Relaxed structures: I23 Bi12GeO20(100) on Cmc21 Si2N2O(110)

1 cell of Bi12GeO20(100) on 4 of Si2N2O(110), with [010] along [001]; the film is strained by +3.2% and −4.1% in the plane and +0.8% along its normal. The learned potential PET-MAD placed the film on the substrate, for up to three pairs of terminations. DFT then relaxed up to 6 Å on each side of the interface, with the rest of the substrate held and the rest of the film rigid, and the same atoms of each slab alone.

The interface (48 Bi, 4 Ge, 64 N, 112 O and 64 Si atoms), relaxed in r2SCAN+rVV10:
292
Lattice="9.6977 0 0 0 10.4348 0 0 0 51.84" pbc="T T F"
N 0.728 2.259 6.689
N 5.576 2.259 6.689
N 0.728 7.476 6.689
N 5.576 7.476 6.689
Si 2.231 2.621 7.105
Si 7.08 2.621 7.105
Si 2.231 7.838 7.105
Si 7.08 7.838 7.105
O 2.815 4.103 7.215
O 7.663 4.103 7.215
O 2.815 9.321 7.215
O 7.663 9.321 7.215
N 3.181 1.462 7.847
N 8.029 1.462 7.847
N 3.181 6.679 7.847
N 8.029 6.679 7.847
Si 0.028 1.683 8.088
Si 4.876 1.683 8.088
Si 0.028 6.901 8.088
Si 4.876 6.901 8.088
Si 2.426 0.007 8.368
Si 7.275 0.007 8.368
Si 2.426 5.224 8.368
Si 7.275 5.224 8.368
N 0.745 0.19 8.656
N 5.594 0.19 8.656
N 0.745 5.407 8.656
N 5.594 5.407 8.656
O 0.22 2.77 9.323
O 5.069 2.77 9.323
O 0.22 7.987 9.323
O 5.069 7.987 9.323
Si 4.846 4.314 9.774
Si 9.695 4.314 9.774
N 3.168 4.71 9.832
N 8.017 4.71 9.832
Si 4.846 9.531 9.774
Si 9.695 9.531 9.774
N 3.168 9.927 9.832
N 8.017 9.927 9.832
N 0.747 4.506 11.312
N 5.596 4.506 11.312
N 0.747 9.723 11.312
N 5.596 9.723 11.312
Si 2.42 4.879 11.376
Si 7.269 4.879 11.376
Si 2.42 10.097 11.376
Si 7.269 10.097 11.376
O 2.679 1.174 11.906
O 7.528 1.174 11.906
O 2.679 6.391 11.906
O 7.528 6.391 11.906
N 3.174 3.775 12.467
N 8.023 3.775 12.467
N 3.174 8.992 12.467
N 8.023 8.992 12.467
Si 4.848 4.005 12.783
Si 9.697 4.005 12.783
Si 4.848 9.223 12.783
Si 9.697 9.223 12.783
Si 2.423 2.328 13.021
Si 7.272 2.328 13.021
Si 2.423 7.545 13.021
Si 7.272 7.545 13.021
N 0.749 2.558 13.337
N 5.598 2.558 13.337
N 0.749 7.776 13.337
N 5.598 7.776 13.337
O 0.255 5.16 13.897
O 5.104 5.16 13.897
O 0.255 10.377 13.897
O 5.104 10.377 13.897
Si 4.848 1.455 14.432
Si 9.697 1.455 14.432
Si 4.848 6.672 14.432
Si 9.697 6.672 14.432
N 3.174 1.84 14.498
N 8.023 1.84 14.498
N 3.174 7.058 14.498
N 8.023 7.058 14.498
N 0.749 1.605 15.974
N 5.598 1.605 15.974
Si 2.423 1.991 16.039
Si 7.272 1.991 16.039
N 0.749 6.823 15.974
N 5.598 6.823 15.974
Si 2.423 7.208 16.039
Si 7.272 7.208 16.039
O 2.679 3.503 16.575
O 7.528 3.503 16.575
O 2.679 8.721 16.575
O 7.528 8.721 16.575
N 3.174 0.887 17.135
N 8.023 0.887 17.135
N 3.174 6.105 17.135
N 8.023 6.105 17.135
Si 4.848 1.118 17.451
Si 9.697 1.118 17.451
Si 4.848 6.335 17.451
Si 9.697 6.335 17.451
Si 2.423 4.658 17.689
Si 7.272 4.658 17.689
Si 2.423 9.875 17.689
Si 7.272 9.875 17.689
N 0.749 4.888 18.005
N 5.598 4.888 18.005
N 0.749 10.106 18.005
N 5.598 10.106 18.005
O 0.255 2.272 18.566
O 5.104 2.272 18.566
O 0.255 7.489 18.566
O 5.104 7.489 18.566
Si 4.842 3.784 19.102
Si 9.687 3.784 19.094
Si 0.007 9.002 19.103
Si 4.856 9 19.101
N 3.164 4.155 19.168
N 8.013 4.178 19.176
N 3.183 9.384 19.158
N 8.034 9.392 19.163
N 0.731 3.924 20.64
N 5.577 3.96 20.65
N 5.629 9.142 20.634
N 0.771 9.16 20.648
Si 2.416 4.301 20.72
Si 7.259 4.321 20.727
Si 2.449 9.571 20.701
Si 7.293 9.557 20.704
O 7.525 0.63 21.239
O 2.614 0.669 21.17
O 2.666 5.836 21.207
O 7.607 5.814 21.309
N 7.986 3.204 21.82
N 3.224 8.458 21.785
N 8.068 8.456 21.801
N 3.13 3.223 21.855
Si 4.818 3.419 22.122
Si 9.669 3.364 22.077
Si 0.039 8.713 22.127
Si 4.9 8.65 22.115
Si 2.401 1.719 22.428
Si 7.202 1.749 22.39
Si 2.567 6.98 22.356
Si 7.33 7.012 22.39
N 5.522 1.951 22.628
N 0.695 1.963 22.686
N 5.667 7.206 22.684
N 0.872 7.257 22.675
O 5.206 4.535 23.247
O 0.321 4.554 23.206
O 0.237 9.816 23.32
O 5.159 9.768 23.256
Si 9.638 6.079 23.403
Si 4.715 0.862 23.728
Si 9.564 0.943 23.795
N 3.078 1.133 23.83
Si 4.955 6.045 23.773
N 3.33 6.518 23.802
N 7.915 1.282 23.856
N 8.164 6.611 23.853
O 5.325 0.933 25.224
O 5.715 6.171 25.22
O 0.326 1.004 25.36
Bi 2.061 5.959 25.588
Bi 8.107 8.127 25.659
Bi 1.852 9.977 25.759
Bi 7.183 1.424 25.998
O 0.377 8.377 26.102
Bi 4.807 8.415 26.149
O 8.053 3.615 26.158
O 3.571 4.69 26.229
O 2.923 7.581 26.596
Bi 6.43 5.016 26.915
O 8.203 6.44 26.907
O 5.754 2.844 27.028
Bi 3.714 2.725 27.212
O 4.201 10.059 27.261
Bi 0.002 3.296 27.425
O 1.579 0.289 27.732
O 1.232 5.372 27.677
O 5.361 7.312 27.945
O 7.366 9.222 27.863
O 8.758 1.796 28.799
Bi 9.406 6.531 28.793
O 3.91 4.139 28.961
O 8.688 4.506 28.983
Bi 3.142 6.103 29.024
Ge 6.412 8.292 29.007
Bi 3.225 9.974 29.112
Bi 9.416 10.238 29.064
O 3.934 1.498 29.302
O 7.343 7.152 29.98
O 5.413 9.234 30.104
O 1.464 5.632 30.344
O 1.247 0.532 30.426
Bi 6.387 1.128 30.8
Bi 3.078 2.794 30.845
Bi 9.424 3.22 30.847
Bi 6.111 4.891 30.8
O 4.328 6.204 31.009
O 8.168 10.249 31.004
O 0.112 8.053 31.54
O 2.689 8.402 31.543
O 7.536 2.853 31.581
O 4.962 3.168 31.584
O 3.313 0.989 32.099
O 9.186 5.029 32.098
Bi 1.242 6.335 32.306
Bi 4.581 7.996 32.278
Bi 7.918 8.46 32.276
Bi 1.558 10.117 32.305
O 6.144 0.374 32.743
O 6.357 5.645 32.742
O 0.378 2.045 33.041
O 2.422 3.984 33.043
Bi 4.497 1.163 33.996
Bi 8.003 4.855 33.995
O 3.773 6.817 33.977
O 8.726 9.636 33.978
Ge 1.401 3.012 34.109
Bi 8.011 1.169 34.213
Bi 4.49 4.85 34.21
O 8.735 6.812 34.227
O 3.77 9.641 34.228
O 2.326 1.938 35.162
O 0.476 4.082 35.168
O 6.332 0.398 35.452
O 6.165 5.624 35.452
Bi 1.538 6.346 35.897
Bi 7.926 8.012 35.942
Bi 4.575 8.438 35.943
Bi 1.262 10.109 35.896
O 9.177 0.986 36.105
O 3.319 5.032 36.1
O 4.96 2.836 36.636
O 7.538 3.185 36.639
O 2.687 8.07 36.678
O 0.114 8.385 36.681
O 8.162 6.207 37.196
O 4.338 10.247 37.195
Bi 6.091 1.118 37.403
Bi 9.429 2.778 37.374
Bi 3.069 3.243 37.373
Bi 6.406 4.899 37.401
O 1.508 0.428 37.839
O 1.295 5.591 37.84
O 5.227 7.262 38.138
O 7.271 9.202 38.14
O 8.622 1.599 39.074
O 3.877 4.419 39.075
Bi 9.346 6.381 39.093
Bi 3.154 10.073 39.092
Ge 6.25 8.23 39.206
O 3.886 1.595 39.324
O 8.619 4.424 39.325
Bi 3.162 6.386 39.309
Bi 9.339 10.067 39.307
O 7.188 7.119 40.223
O 5.311 9.334 40.228
O 1.327 0.418 40.578
O 1.476 5.602 40.578
Bi 6.32 0.931 40.971
Bi 3.059 2.791 41.015
Bi 9.448 3.226 41.013
Bi 6.184 5.087 40.973
O 4.5 6.335 41.017
O 8.003 10.116 41.014
O 0.125 8.175 41.7
O 2.677 8.281 41.699
O 7.695 2.455 41.953
O 4.809 3.565 41.958
O 3.456 1.074 42.298
O 9.052 4.944 42.299
Bi 1.276 6.449 42.544
Bi 1.528 10.005 42.544
Bi 4.526 8.031 42.641
Bi 7.977 8.43 42.645
O 6.226 0.418 43.028
O 6.281 5.603 43.029
O 0.398 2.026 43.152
O 2.408 3.993 43.151
O 3.595 6.471 43.751
O 8.909 9.988 43.758
Bi 8.059 1.419 43.896
Bi 4.443 4.603 43.896
O 8.958 6.999 44.129
O 3.542 9.456 44.125
Bi 4.248 0.927 44.286
Ge 1.404 3.01 44.253
Bi 8.253 5.094 44.285
O 2.472 1.951 45.106
O 0.334 4.069 45.108

The strained slab of I23 Bi12GeO20(100) alone (48 Bi, 4 Ge and 80 O atoms), relaxed in r2SCAN+rVV10:
132
Lattice="9.6977 0 0 0 10.4348 0 0 0 33.6" pbc="T T F"
Bi 4.358 9.106 6.867
O 6.208 10.301 7.002
O 5.73 7.471 7.064
Bi 1.745 6.521 7.372
Bi 7.726 8.553 7.523
Bi 1.013 10.333 7.51
O 3.423 5.18 7.681
O 4.527 2.532 7.769
O 8.878 0.782 7.909
O 2.951 7.993 8.115
O 0.263 8.491 8.125
Bi 5.875 5.6 8.186
O 7.122 3.252 8.262
O 7.889 6.484 8.524
Bi 5.945 1.258 8.632
O 4.217 10.199 8.675
Bi 2.981 3.396 8.796
Bi 9.004 2.883 8.867
O 1.187 5.66 9.171
O 1.488 0.595 9.384
O 7.17 9.095 9.527
O 5.32 6.82 9.889
Bi 9.196 6.427 10.362
O 3.827 4.43 10.495
Bi 3.156 10.108 10.538
O 8.526 1.736 10.626
O 8.591 4.453 10.692
Ge 6.237 8.119 10.674
O 3.889 1.613 10.812
Bi 3.086 6.416 10.777
Bi 9.328 10.217 10.763
O 5.223 9.2 11.594
O 7.272 7.252 11.788
O 1.216 0.519 12.018
O 1.424 5.655 11.972
Bi 6.338 1.179 12.416
Bi 6.062 4.942 12.416
Bi 3.029 2.845 12.462
Bi 9.376 3.271 12.463
O 4.279 6.254 12.625
O 8.119 10.3 12.62
O 7.487 2.903 13.197
O 4.914 3.219 13.201
O 0.063 8.104 13.156
O 2.641 8.453 13.159
O 3.264 1.04 13.716
O 9.137 5.08 13.715
Bi 1.193 6.386 13.922
Bi 4.532 8.046 13.894
Bi 7.869 8.511 13.893
Bi 1.509 10.167 13.921
O 6.095 0.425 14.359
O 6.309 5.696 14.359
O 0.329 2.096 14.658
O 2.374 4.035 14.66
Bi 4.449 1.214 15.613
Bi 7.954 4.906 15.611
O 3.724 6.867 15.594
O 8.677 9.687 15.595
Ge 1.352 3.063 15.725
Bi 7.962 1.22 15.829
Bi 4.441 4.901 15.826
O 8.686 6.863 15.844
O 3.721 9.692 15.845
O 2.277 1.988 16.779
O 0.427 4.132 16.784
O 6.283 0.448 17.069
O 6.116 5.675 17.069
Bi 1.49 6.396 17.513
Bi 1.213 10.159 17.513
Bi 7.878 8.062 17.558
Bi 4.527 8.488 17.56
O 9.128 1.037 17.722
O 3.27 5.082 17.717
O 4.912 2.886 18.253
O 7.489 3.236 18.256
O 2.639 8.121 18.294
O 0.065 8.436 18.297
O 8.113 6.257 18.813
O 4.289 10.297 18.811
Bi 6.042 1.168 19.019
Bi 9.381 2.829 18.991
Bi 3.02 3.294 18.989
Bi 6.357 4.95 19.018
O 1.46 0.479 19.456
O 1.246 5.642 19.456
O 5.178 7.313 19.755
O 7.223 9.252 19.757
O 8.573 1.65 20.69
O 3.828 4.469 20.691
Bi 9.297 6.431 20.709
Bi 3.105 10.123 20.708
Ge 6.201 8.28 20.822
O 3.837 1.645 20.941
O 8.57 4.474 20.941
Bi 3.113 6.437 20.926
Bi 9.29 10.118 20.923
O 7.139 7.169 21.839
O 5.262 9.385 21.844
O 1.278 0.468 22.194
O 1.427 5.653 22.195
Bi 6.271 0.981 22.588
Bi 3.011 2.841 22.631
Bi 9.399 3.276 22.63
Bi 6.135 5.138 22.589
O 4.451 6.386 22.634
O 7.954 10.166 22.631
O 0.076 8.226 23.316
O 2.629 8.332 23.316
O 7.646 2.506 23.57
O 4.761 3.616 23.575
O 3.407 1.125 23.914
O 9.003 4.994 23.915
Bi 1.227 6.5 24.16
Bi 1.479 10.056 24.16
Bi 4.477 8.081 24.257
Bi 7.928 8.481 24.262
O 6.178 0.469 24.645
O 6.232 5.653 24.646
O 0.349 2.077 24.768
O 2.36 4.043 24.767
O 3.546 6.522 25.367
O 8.86 10.038 25.375
Bi 8.01 1.47 25.512
Bi 4.394 4.654 25.512
O 8.909 7.049 25.745
O 3.494 9.507 25.742
Bi 4.199 0.978 25.903
Ge 1.355 3.061 25.869
Bi 8.205 5.144 25.902
O 2.423 2.002 26.723
O 0.285 4.119 26.724

The interface (48 Bi, 4 Ge, 64 N, 112 O and 64 Si atoms), relaxed in r2SCAN+rVV10:
292
Lattice="9.6977 0 0 0 10.4348 0 0 0 51.84" pbc="T T F"
N 0.728 2.259 6.81
N 5.576 2.259 6.81
N 0.728 7.476 6.81
N 5.576 7.476 6.81
Si 2.231 2.621 7.226
Si 7.08 2.621 7.226
Si 2.231 7.838 7.226
Si 7.08 7.838 7.226
O 2.815 4.103 7.336
O 7.663 4.103 7.336
O 2.815 9.321 7.336
O 7.663 9.321 7.336
N 3.181 1.462 7.968
N 8.029 1.462 7.968
N 3.181 6.679 7.968
N 8.029 6.679 7.968
Si 0.028 1.683 8.21
Si 4.876 1.683 8.21
Si 0.028 6.901 8.21
Si 4.876 6.901 8.21
Si 2.426 0.007 8.489
Si 7.275 0.007 8.489
Si 2.426 5.224 8.489
Si 7.275 5.224 8.489
N 0.745 0.19 8.777
N 5.594 0.19 8.777
N 0.745 5.407 8.777
N 5.594 5.407 8.777
O 0.22 2.77 9.444
O 5.069 2.77 9.444
O 0.22 7.987 9.444
O 5.069 7.987 9.444
Si 4.846 4.314 9.895
Si 9.695 4.314 9.895
Si 4.846 9.531 9.895
Si 9.695 9.531 9.895
N 3.168 4.71 9.953
N 8.017 4.71 9.953
N 3.168 9.927 9.953
N 8.017 9.927 9.953
N 0.747 4.506 11.433
N 5.596 4.506 11.433
N 0.747 9.723 11.433
N 5.596 9.723 11.433
Si 2.42 4.879 11.497
Si 7.269 4.879 11.497
Si 2.42 10.097 11.497
Si 7.269 10.097 11.497
O 2.679 1.174 12.027
O 7.528 1.174 12.027
O 2.679 6.391 12.027
O 7.528 6.391 12.027
N 3.174 3.775 12.588
N 8.023 3.775 12.588
N 3.174 8.992 12.588
N 8.023 8.992 12.588
Si 4.848 4.005 12.904
Si 9.697 4.005 12.904
Si 4.848 9.223 12.904
Si 9.697 9.223 12.904
Si 2.423 2.328 13.142
Si 7.272 2.328 13.142
Si 2.423 7.545 13.142
Si 7.272 7.545 13.142
N 0.749 2.558 13.458
N 5.598 2.558 13.458
N 0.749 7.776 13.458
N 5.598 7.776 13.458
O 0.255 5.16 14.018
O 5.104 5.16 14.018
O 0.255 10.377 14.018
O 5.104 10.377 14.018
Si 4.848 1.455 14.553
Si 9.697 1.455 14.553
N 3.174 1.84 14.618
N 8.023 1.84 14.618
Si 4.848 6.672 14.553
Si 9.697 6.672 14.553
N 3.174 7.058 14.618
N 8.023 7.058 14.618
N 0.749 1.605 16.095
N 5.598 1.605 16.095
N 0.749 6.823 16.095
N 5.598 6.823 16.095
Si 2.423 1.991 16.16
Si 7.272 1.991 16.16
Si 2.423 7.208 16.16
Si 7.272 7.208 16.16
O 2.679 3.503 16.696
O 7.528 3.503 16.696
O 2.679 8.721 16.696
O 7.528 8.721 16.696
N 3.174 0.887 17.256
N 8.023 0.887 17.256
N 3.174 6.105 17.256
N 8.023 6.105 17.256
Si 4.848 1.118 17.572
Si 9.697 1.118 17.572
Si 4.848 6.335 17.572
Si 9.697 6.335 17.572
Si 2.423 4.658 17.81
Si 7.272 4.658 17.81
Si 2.423 9.875 17.81
Si 7.272 9.875 17.81
N 0.749 4.888 18.126
N 5.598 4.888 18.126
N 0.749 10.106 18.126
N 5.598 10.106 18.126
O 0.255 2.272 18.686
O 5.104 2.272 18.686
O 0.255 7.489 18.686
O 5.104 7.489 18.686
Si 0.008 3.778 19.221
Si 4.859 3.783 19.217
Si 4.837 9.005 19.216
Si 9.683 9.001 19.226
N 3.19 4.186 19.289
N 8.035 4.167 19.281
N 3.16 9.384 19.29
N 8.007 9.381 19.287
N 0.779 3.894 20.756
N 5.633 3.912 20.758
Si 2.437 4.32 20.827
Si 7.314 4.3 20.834
N 0.718 9.169 20.779
N 5.569 9.195 20.767
Si 2.389 9.551 20.825
Si 7.255 9.603 20.827
O 7.495 0.682 21.308
O 7.514 5.855 21.311
O 2.678 0.622 21.366
O 2.633 5.853 21.374
N 3.229 3.216 21.907
N 8.06 3.212 21.934
N 3.123 8.447 21.93
N 7.997 8.506 21.942
Si 4.913 3.325 22.195
Si 0.027 3.429 22.245
Si 4.789 8.726 22.225
Si 9.673 8.755 22.298
Si 7.273 7.022 22.417
Si 2.494 1.758 22.506
Si 2.331 7.017 22.516
Si 7.392 1.722 22.593
N 5.56 7.217 22.685
N 5.684 1.976 22.877
N 0.863 2.083 22.939
N 0.674 7.269 22.863
O 5.163 4.552 23.335
O 0.282 4.665 23.268
Si 4.578 6.031 23.322
O 5.076 9.771 23.421
O 0.394 9.867 23.392
Si 9.542 6.12 23.828
N 3.133 6.455 23.914
N 7.914 6.56 23.916
Si 0.013 0.916 23.999
Si 4.918 0.861 23.975
N 8.104 1.224 23.987
N 3.291 1.384 23.981
O 7.84 3.866 25.241
Bi 2.218 2.666 25.419
O 0.273 5.925 25.414
O 5.608 0.916 25.454
O 0.792 1.083 25.477
Bi 6.531 6.572 25.644
Bi 5.955 2.954 25.984
O 6.93 8.457 26.241
Ge 8.971 4.662 26.257
Bi 2.447 6.561 26.377
O 1.656 8.483 26.399
O 3.713 2.274 26.949
O 7.914 5.809 27.144
O 0.306 3.702 27.232
O 4.137 7.447 27.411
Bi 9.217 8.081 27.738
Bi 5.816 9.52 27.724
Bi 8.891 1.286 27.781
O 6.916 2.558 27.84
Bi 2.505 9.897 27.889
O 1.168 6.635 28.187
O 5.399 4.856 28.414
O 7.674 10.072 28.466
O 0.562 9.831 28.607
O 2.799 4.584 28.66
O 2.058 1.514 29.045
Bi 3.803 2.738 29.014
O 6.065 7.865 29.103
Bi 7.213 4.356 29.269
Bi 4.332 6.521 29.293
Bi 0.874 4.861 29.368
O 8.96 2.075 29.736
O 8.871 7.367 29.758
O 3.075 8.936 29.925
O 5.092 0.419 30.028
Bi 0.983 1.29 30.971
O 6.451 3.251 30.953
O 1.706 6.071 30.954
Bi 7.175 8.033 30.972
Ge 4.079 9.882 31.084
Bi 7.168 1.284 31.186
O 1.715 3.247 31.203
O 6.448 6.076 31.204
Bi 0.991 8.038 31.188
O 3.154 0.516 32.144
O 5.004 8.807 32.138
O 8.843 2.059 32.428
O 9.01 7.267 32.428
Bi 4.216 2.78 32.872
Bi 0.907 4.446 32.918
Bi 7.253 4.872 32.919
Bi 3.94 6.543 32.872
O 5.997 1.466 33.076
O 2.157 7.856 33.081
O 7.638 9.705 33.612
O 0.518 10.054 33.615
O 5.365 4.505 33.653
O 2.791 4.82 33.657
O 1.142 2.641 34.172
O 7.015 6.681 34.17
Bi 5.747 10.112 34.349
Bi 9.084 1.334 34.377
Bi 8.769 7.987 34.378
Bi 2.41 9.648 34.35
O 3.973 2.026 34.815
O 4.186 7.297 34.815
O 7.905 3.697 35.114
O 0.252 5.636 35.116
O 1.602 8.469 36.05
O 6.555 0.853 36.051
Bi 2.326 2.815 36.068
Bi 5.832 6.507 36.067
Ge 8.928 4.664 36.181
O 1.599 0.858 36.301
Bi 5.84 2.821 36.285
Bi 2.319 6.502 36.282
O 6.564 8.464 36.3
O 0.155 3.59 37.235
O 8.003 5.734 37.24
O 4.161 2.05 37.525
O 3.994 7.276 37.524
Bi 8.789 1.326 37.969
Bi 9.065 7.998 37.969
Bi 5.755 9.664 38.014
Bi 2.405 10.089 38.016
O 7.006 2.638 38.178
O 1.148 6.684 38.173
O 2.789 4.488 38.709
O 5.367 4.837 38.712
O 0.516 9.722 38.75
O 7.64 10.037 38.753
O 2.167 1.464 39.267
O 5.991 7.859 39.269
Bi 7.258 4.43 39.447
Bi 0.898 4.895 39.445
Bi 3.92 2.77 39.475
Bi 4.235 6.551 39.474
O 9.039 2.106 39.885
O 8.806 7.2 39.874
O 4.973 0.508 40.295
O 3.177 8.82 40.301
Bi 0.928 1.347 41.148
O 6.395 3.247 41.092
O 1.757 6.08 41.087
Bi 7.233 7.96 41.15
Bi 1.077 8.04 41.348
Bi 7.06 1.29 41.371
O 1.74 3.301 41.39
O 6.424 6.008 41.372
Ge 4.08 9.879 41.369
O 3.023 0.305 42.495
O 9.103 7.156 42.547
O 5.167 9.012 42.468
O 8.733 2.16 42.569
Bi 0.997 4.412 43.106
Bi 7.081 4.876 43.107
O 5.89 1.339 43.203
O 2.215 7.975 43.178
Bi 4.061 2.521 43.517
Bi 3.992 6.696 43.474
O 0.5 10.176 43.615
O 7.706 9.6 43.734
O 5.322 4.301 43.959
O 2.67 5.093 44.061
O 1.233 2.57 44.201
O 6.918 6.751 44.196
Bi 9.199 1.36 44.417
Bi 8.668 7.897 44.423
Bi 2.433 9.749 44.533
Bi 5.685 9.91 44.489
O 3.955 1.01 45.007
O 4.129 8.211 44.966

The strained slab of I23 Bi12GeO20(100) alone (48 Bi, 4 Ge and 80 O atoms), relaxed in r2SCAN+rVV10:
132
Lattice="9.6977 0 0 0 10.4348 0 0 0 33.6" pbc="T T F"
O 7.88 3.597 6.906
O 0.301 5.721 6.907
Bi 6.101 2.563 7.719
Bi 2.08 6.754 7.72
Ge 8.939 4.659 7.762
O 6.814 0.666 7.875
O 1.367 8.651 7.875
Bi 2.279 3.063 8.11
Bi 5.902 6.253 8.112
O 1.444 1.196 8.224
O 6.737 8.12 8.222
O 0.25 3.674 8.865
O 7.931 5.642 8.866
O 4.111 2.056 8.967
O 4.07 7.261 8.968
Bi 5.817 9.68 9.347
Bi 2.364 10.071 9.349
Bi 8.824 1.219 9.45
Bi 9.055 8.098 9.451
O 6.882 2.734 9.704
O 1.3 6.583 9.705
O 2.658 4.097 10.038
O 5.522 5.22 10.04
O 0.514 9.832 10.289
O 7.667 9.921 10.287
O 2.331 1.333 10.957
Bi 4.03 2.555 11.022
Bi 7.275 4.455 10.989
Bi 0.905 4.862 10.987
Bi 4.151 6.765 11.023
O 5.851 7.984 10.956
O 9.024 2.059 11.414
O 8.856 7.258 11.415
O 5.058 0.51 11.747
O 3.122 8.811 11.746
Bi 0.994 1.286 12.679
O 6.463 3.247 12.662
O 1.718 6.067 12.663
Bi 7.187 8.029 12.681
Ge 4.091 9.878 12.793
Bi 7.179 1.281 12.894
O 1.727 3.243 12.912
O 6.46 6.072 12.913
Bi 1.002 8.035 12.897
O 5.016 8.803 13.847
O 3.166 0.512 13.852
O 8.854 2.055 14.136
O 9.021 7.263 14.137
Bi 4.228 2.776 14.581
Bi 0.918 4.442 14.626
Bi 7.265 4.868 14.628
Bi 3.952 6.539 14.581
O 6.008 1.463 14.785
O 2.169 7.852 14.79
O 7.65 9.701 15.321
O 0.53 10.051 15.324
O 5.377 4.501 15.362
O 2.803 4.816 15.365
O 1.154 2.637 15.881
O 7.027 6.678 15.879
Bi 9.096 1.33 16.086
Bi 8.78 7.983 16.087
Bi 2.421 9.644 16.059
Bi 5.759 10.109 16.057
O 3.984 2.022 16.524
O 4.198 7.294 16.524
O 7.916 3.693 16.822
O 0.263 5.632 16.825
O 6.567 0.849 17.759
Bi 2.338 2.812 17.777
Bi 5.843 6.503 17.776
O 1.614 8.465 17.758
Ge 8.94 4.66 17.89
O 1.611 0.854 18.009
Bi 5.851 2.817 17.994
Bi 2.33 6.498 17.991
O 6.576 8.46 18.009
O 0.167 3.586 18.944
O 8.014 5.73 18.949
O 4.172 2.046 19.233
O 4.006 7.272 19.233
Bi 8.8 1.322 19.678
Bi 9.077 7.994 19.678
Bi 5.767 9.66 19.723
Bi 2.416 10.086 19.725
O 7.018 2.635 19.887
O 1.159 6.68 19.881
O 2.801 4.484 20.418
O 5.379 4.833 20.421
O 0.528 9.718 20.459
O 7.652 10.034 20.462
O 2.178 1.46 20.976
O 6.003 7.855 20.977
Bi 3.932 2.766 21.184
Bi 7.27 4.426 21.156
Bi 0.91 4.891 21.154
Bi 4.247 6.548 21.183
O 9.051 2.102 21.594
O 8.817 7.196 21.583
O 4.985 0.504 22.004
O 3.188 8.816 22.009
O 6.406 3.244 22.801
O 1.769 6.076 22.796
Bi 0.939 1.343 22.856
Bi 7.245 7.956 22.859
Bi 7.072 1.286 23.08
O 1.752 3.297 23.099
O 6.436 6.004 23.081
Bi 1.088 8.037 23.057
Ge 4.092 9.875 23.078
O 3.035 0.301 24.204
O 5.178 9.009 24.177
O 8.745 2.157 24.277
O 9.114 7.152 24.255
Bi 1.008 4.408 24.815
Bi 7.093 4.873 24.816
O 5.901 1.336 24.912
O 2.226 7.971 24.887
Bi 4.073 2.517 25.226
Bi 4.003 6.693 25.183
O 0.511 10.172 25.324
O 7.718 9.596 25.443
O 5.333 4.298 25.667
O 2.682 5.089 25.77
O 1.244 2.566 25.91
O 6.93 6.748 25.904
Bi 9.211 1.356 26.126
Bi 8.68 7.893 26.131
Bi 2.445 9.745 26.241
Bi 5.696 9.907 26.198
O 3.966 1.006 26.716
O 4.14 8.207 26.675
